Relaxed structures from a DFT study of the recoil ejection of AlF from the surface of fluorinated α-Al2O3(1-102), with 8.2 terminal F and 8.2 bridging F per nm²

They can include metastable forms, forms that only their symmetry keeps from distorting, and reference structures, such as a clean host or a free molecule. Many lattices were held, and may come from another functional. Learned potentials proposed many of the starting structures, and made any amorphous part.

A slab (60 Al, 40 F and 70 O atoms), relaxed in r2SCAN with the first 60 atoms held:
170
Lattice="10.7983 0 0 0.6738 11.2722 0 0 0 25.8" pbc="T T F"
F 8.85 0.266 2
F 0.411 1.904 2.001
F 4.666 2.52 2.001
F 7.024 4.159 2.001
F 0.482 4.775 2.001
F 2.84 6.413 2.001
F 7.095 7.029 2
F 9.453 8.667 2.001
F 2.911 9.284 2.001
F 5.269 10.922 2.001
F 1.98 0.335 3.452
F 6.678 0.714 3.452
F 8.594 2.59 3.452
F 2.493 2.968 3.452
F 4.409 4.844 3.452
F 9.107 5.222 3.452
F 11.023 7.099 3.452
F 4.922 7.477 3.452
F 6.838 9.353 3.452
F 0.738 9.731 3.452
Al 8.525 0.551 3.565
Al 0.829 1.789 3.566
Al 4.34 2.805 3.566
Al 7.442 4.043 3.566
Al 10.954 5.06 3.566
Al 3.258 6.297 3.566
Al 6.769 7.314 3.565
Al 9.871 8.552 3.565
Al 2.585 9.569 3.565
Al 5.686 10.806 3.566
O 10.213 0.896 4.395
O 4.372 1.134 4.395
O 6.029 3.15 4.395
O 10.986 3.389 4.395
O 1.844 5.405 4.395
O 6.802 5.643 4.395
O 8.458 7.659 4.395
O 2.617 7.898 4.395
O 4.273 9.914 4.395
O 9.231 10.152 4.395
Al 2.865 0.33 5.176
Al 6.187 1.45 5.176
Al 9.479 2.585 5.176
Al 2.002 3.704 5.176
Al 5.295 4.839 5.176
Al 8.616 5.959 5.176
Al 1.11 7.094 5.176
Al 4.431 8.213 5.176
Al 7.724 9.348 5.176
Al 11.045 10.468 5.176
O 8.004 1.367 5.489
O 1.796 1.802 5.488
O 3.819 3.621 5.489
O 8.411 4.057 5.489
O 10.433 5.876 5.489
O 4.226 6.311 5.489
O 6.248 8.13 5.489
O 10.84 8.565 5.489
O 2.063 10.385 5.489
O 6.655 10.82 5.489
O 10.092 2.158 6.85
O 5.908 4.413 6.85
O 3.736 8.49 6.85
O 5.493 1.727 6.85
O 1.308 3.98 6.85
O 7.922 6.235 6.85
O 1.723 6.666 6.85
O 8.337 8.922 6.85
O 10.35 10.745 6.85
O 4.152 11.176 6.851
Al 8.592 0.932 7.191
Al 1.108 2.052 7.192
Al 4.407 3.185 7.192
Al 7.722 4.308 7.192
Al 11.021 5.439 7.192
Al 3.538 6.562 7.192
Al 6.837 7.694 7.192
Al 10.152 8.817 7.192
Al 2.651 9.948 7.192
Al 5.967 11.071 7.192
O 7.1 0.094 7.911
O 1.231 0.346 7.911
O 2.915 2.347 7.911
O 7.845 2.602 7.912
O 9.529 4.603 7.912
O 3.66 4.856 7.911
O 5.344 6.857 7.911
O 10.274 7.111 7.912
O 1.159 9.112 7.911
O 6.089 9.364 7.911
Al 3.036 0.642 8.633
Al 6.354 1.763 8.633
Al 9.649 2.897 8.633
Al 2.169 4.017 8.632
Al 5.465 5.152 8.632
Al 8.783 6.273 8.632
Al 1.28 7.406 8.633
Al 4.598 8.527 8.633
Al 7.894 9.661 8.632
Al 11.211 10.783 8.633
O 4.851 0.536 8.976
O 9.451 0.969 8.975
O 0.666 2.791 8.975
O 5.267 3.222 8.975
O 7.28 5.046 8.976
O 1.083 5.477 8.975
O 3.096 7.3 8.975
O 7.696 7.731 8.975
O 9.709 9.555 8.975
O 3.511 9.985 8.975
O 2.349 0.895 10.336
O 6.941 1.33 10.336
O 8.963 3.149 10.336
O 2.756 3.584 10.335
O 4.778 5.403 10.335
O 9.372 5.839 10.336
O 0.594 7.658 10.337
O 5.186 8.093 10.335
O 7.208 9.913 10.335
O 1.002 10.348 10.334
Al 5.465 0.111 10.653
Al 8.757 1.246 10.653
Al 1.28 2.365 10.651
Al 4.572 3.502 10.651
Al 7.895 4.62 10.652
Al 0.39 5.754 10.651
Al 3.709 6.875 10.652
Al 7.002 8.009 10.651
Al 10.324 9.131 10.652
Al 2.818 10.264 10.651
O 10.571 1.559 11.437
O 4.73 1.799 11.441
O 6.385 3.816 11.438
O 0.545 4.052 11.438
O 2.201 6.069 11.439
O 7.161 6.307 11.439
O 8.816 8.324 11.439
O 2.975 8.561 11.438
O 4.631 10.577 11.438
O 9.588 10.816 11.438
Al 3.317 0.902 12.272
Al 6.415 2.145 12.273
Al 9.933 3.156 12.273
Al 2.228 4.397 12.274
Al 5.748 5.413 12.271
Al 8.847 6.653 12.27
Al 1.562 7.667 12.271
Al 4.66 8.905 12.271
Al 8.177 9.921 12.271
Al 11.274 11.161 12.273
F 6.359 0.111 12.374
F 8.265 1.991 12.373
F 2.174 2.365 12.375
F 4.077 4.248 12.373
F 8.791 4.62 12.374
F 10.696 6.504 12.372
F 4.606 6.876 12.373
F 6.51 8.753 12.369
F 11.221 9.135 12.374
F 2.327 11.007 12.373
F 10.276 0.183 13.842
F 3.726 0.78 13.844
F 6.105 2.434 13.846
F 10.356 3.026 13.84
F 1.893 4.684 13.842
F 6.153 5.295 13.845
F 8.524 6.926 13.844
F 1.975 7.56 13.843
F 4.346 9.183 13.845
F 8.588 9.803 13.843
